Relaxed crystal structures

Tl3AgI4 (Pmmn), relaxed in r2SCAN+rVV10:
{"group": "Pmmn", "origin": 2, "cell": {"a": 4.745, "b": 12.135, "c": 10.182}, "sites": [["Tl", "2a", 0.25, 0.25, 0.0636], ["Tl", "4e", 0.25, 0.5533, 0.3798], ["Ag", "2b", 0.25, 0.75, 0.6824], ["I", "2a", 0.25, 0.25, 0.4806], ["I", "2b", 0.25, 0.75, 0.1704], ["I", "4e", 0.25, 0.5481, 0.8194]]}

RbTl3Cl2F2 (R-3m), relaxed in r2SCAN+rVV10:
{"group": "R-3m", "cell": {"a": 4.106, "c": 42.823}, "sites": [["Rb", "3a", 0, 0, 0], ["Tl", "3b", 0, 0, 0.5], ["Tl", "6c", 0, 0, 0.2633], ["Cl", "6c", 0, 0, 0.1183], ["F", "6c", 0, 0, 0.369]]}

CsTl3F4 (P4/nmm), relaxed in r2SCAN+rVV10:
{"group": "P4/nmm", "origin": 2, "cell": {"a": 3.856, "c": 23.884}, "sites": [["Cs", "2c", 0.25, 0.25, 0.0712], ["Tl", "2c", 0.25, 0.25, 0.3187], ["Tl", "2c", 0.25, 0.25, 0.563], ["Tl", "2c", 0.25, 0.25, 0.8067], ["F", "2c", 0.25, 0.25, 0.2169], ["F", "2c", 0.25, 0.25, 0.4621], ["F", "2c", 0.25, 0.25, 0.7054], ["F", "2c", 0.25, 0.25, 0.9507]]}

CsTl3F4 (Pm), relaxed in r2SCAN+rVV10:
{"group": "Pm", "cell": {"a": 17.739, "b": 5.329, "c": 5.68, "beta": 90.82}, "sites": [["Cs", "1b", 0.0914, 0.5, 0.5], ["Cs", "1b", 0.9101, 0.5, 0.0145], ["Cs", "1a", 0.0968, 0, -0.0294], ["Tl", "1a", 0.9102, 0, 0.4836], ["F", "1b", 0.0752, 0.5, 0.0062], ["F", "1b", 0.9303, 0.5, 0.5167], ["F", "1a", 0.0454, 0, 0.4543], ["F", "1a", 0.9381, 0, 0.8886], ["Tl", "1b", 0.4273, 0.5, 0.5162], ["Tl", "1b", 0.2607, 0.5, 0.0111], ["Tl", "1a", 0.4284, 0, 1], ["Tl", "1a", 0.2593, 0, 0.4908], ["F", "1b", 0.3961, 0.5, 0.0842], ["F", "1b", 0.2873, 0.5, 0.5767], ["F", "1a", 0.3908, 0, 0.4276], ["F", "1a", 0.2891, 0, 0.9201], ["Tl", "1b", 0.7522, 0.5, 0.5213], ["Tl", "1b", 0.5862, 0.5, 0.0184], ["Tl", "1a", 0.7514, 0, 1.0047], ["Tl", "1a", 0.5808, 0, 0.5024], ["F", "1b", 0.723, 0.5, 0.0824], ["F", "1b", 0.6121, 0.5, 0.5906], ["F", "1a", 0.7122, 0, 0.4285], ["F", "1a", 0.6138, 0, 0.929]]}

KTl3F4 (P4/nmm), relaxed in r2SCAN+rVV10:
{"group": "P4/nmm", "origin": 2, "cell": {"a": 3.671, "c": 24.123}, "sites": [["K", "2c", 0.25, 0.25, 0.0563], ["Tl", "2c", 0.25, 0.25, 0.3132], ["Tl", "2c", 0.25, 0.25, 0.5657], ["Tl", "2c", 0.25, 0.25, 0.8179], ["F", "2c", 0.25, 0.25, 0.2118], ["F", "2c", 0.25, 0.25, 0.4654], ["F", "2c", 0.25, 0.25, 0.7168], ["F", "2c", 0.25, 0.25, 0.9486]]}
